Relaxed structures from a DFT study of Ni on Sn's site in SnO2 (P42/mnm)

They can include metastable forms, forms that only their symmetry keeps from distorting, and reference structures, such as a clean host or a free molecule. Many lattices were held, and may come from another functional. Learned potentials proposed many of the starting structures, and made any amorphous part.

A supercell with the defect (1 Ni, 80 O and 39 Sn atoms), relaxed in r2SCAN:
120
Lattice="9.5191 -4.7596 -6.4013 -4.7596 -9.5191 6.4013 -9.5191 4.7596 -6.4013" pbc="T T T"
O 0.877 -0.879 -11.33
Sn 0 0 -9.66
O 1.416 -3.279 -9.62
O -1.446 -1.442 -9.595
O -3.264 1.434 -9.617
O -3.832 -5.689 -7.997
O -0.944 -3.846 -7.997
O 3.82 -3.827 -8.009
Sn -2.388 -2.373 -8.002
Sn 2.357 -2.377 -8.006
O -3.841 -0.915 -7.998
O 0.913 -0.92 -8.023
O -5.688 0.947 -8.011
O -3.394 -8.154 -6.402
O -1.494 -6.268 -6.401
O 3.302 -6.211 -6.401
Sn -4.757 -4.755 -6.401
Sn -0.026 -4.778 -6.401
Sn 4.749 -4.746 -6.401
O -3.308 -3.299 -6.401
O 1.433 -3.308 -6.401
O 6.189 -3.284 -6.401
O -1.457 -1.454 -6.401
O -6.223 -1.444 -6.401
Sn -4.771 0.024 -6.401
Sn 0 0 -6.401
O -8.049 1.424 -6.401
O -3.29 1.458 -6.401
O -5.636 -8.639 -4.929
O -0.929 -8.613 -4.806
O 3.846 -8.592 -4.803
Sn -7.109 -7.162 -4.82
Sn -2.425 -7.194 -4.811
Sn 2.38 -7.139 -4.8
Sn 7.185 -7.084 -4.811
O -3.832 -5.689 -4.806
O 0.914 -5.686 -4.803
O 5.689 -5.666 -4.806
O -5.671 -3.825 -4.795
O -0.944 -3.846 -4.805
O 3.82 -3.827 -4.793
Sn -7.139 -2.38 -4.8
Sn -2.388 -2.373 -4.801
Sn 2.357 -2.378 -4.797
O -8.607 -0.934 -4.795
O -3.841 -0.914 -4.804
O 0.913 -0.92 -4.779
O -5.688 0.947 -4.792
Sn -7.17 2.402 -4.82
O -1.495 -10.954 -3.216
Sn 0.001 -9.528 -3.2
Sn 4.782 -9.509 -3.201
O -3.314 -8.077 -3.194
O 1.459 -8.07 -3.203
O 6.23 -8.042 -3.218
O -6.176 -6.24 -3.219
O -1.47 -6.237 -3.218
O 3.301 -6.209 -3.203
Sn -9.518 -4.769 -3.202
Sn -0.023 -4.769 -3.201
Sn 4.758 -4.751 -3.2
Sn -4.737 -4.75 -3.2
O -8.06 -3.31 -3.198
O -3.289 -3.282 -3.183
O 1.416 -3.279 -3.182
O -10.989 -1.477 -3.183
O -6.218 -1.449 -3.198
O -1.446 -1.442 -3.208
Sn -9.541 -0.01 -3.2
Sn -4.761 0.009 -3.202
O -3.265 1.435 -3.186
Sn 0 0 -3.142
Sn 2.41 -11.921 -1.581
O 0.929 -10.466 -1.609
O -5.672 -8.6 -1.622
O -0.919 -8.605 -1.597
O 3.848 -8.585 -1.606
Sn -7.116 -7.142 -1.604
Sn -2.372 -7.146 -1.601
Sn 2.38 -7.139 -1.601
O -8.579 -5.692 -1.608
O -3.815 -5.673 -1.596
O 0.912 -5.694 -1.606
O -10.448 -3.853 -1.595
O -5.673 -3.833 -1.598
O -0.928 -3.83 -1.596
Sn -11.944 -2.435 -1.59
Sn -7.139 -2.38 -1.601
Sn 2.349 -2.357 -1.581
Sn -2.335 -2.325 -1.59
O -8.606 -0.927 -1.598
O -3.831 -0.906 -1.595
O 0.877 -0.88 -1.472
O -1.47 -10.978 0
O 3.29 -10.943 0
Sn 0.012 -9.543 0
O -3.302 -8.066 0
O 1.463 -8.076 0
O -10.949 -6.235 0
O -6.192 -6.211 0
O -1.451 -6.22 0
Sn -9.509 -4.773 0
Sn -0.003 -4.764 0
Sn -4.733 -4.741 0
O -8.061 -3.309 0
O -3.265 -3.251 0
O -1.365 -1.364 0
Ni 0 0 0
O 0.929 -10.467 1.61
O -5.673 -8.6 1.622
O -0.919 -8.605 1.597
Sn -7.116 -7.141 1.605
Sn -2.372 -7.146 1.601
O -8.579 -5.692 1.608
O -3.815 -5.673 1.596
O -0.927 -3.83 1.595
O -1.495 -10.954 3.216
O -3.314 -8.077 3.194
O -6.176 -6.24 3.219
O -5.636 -8.639 4.929
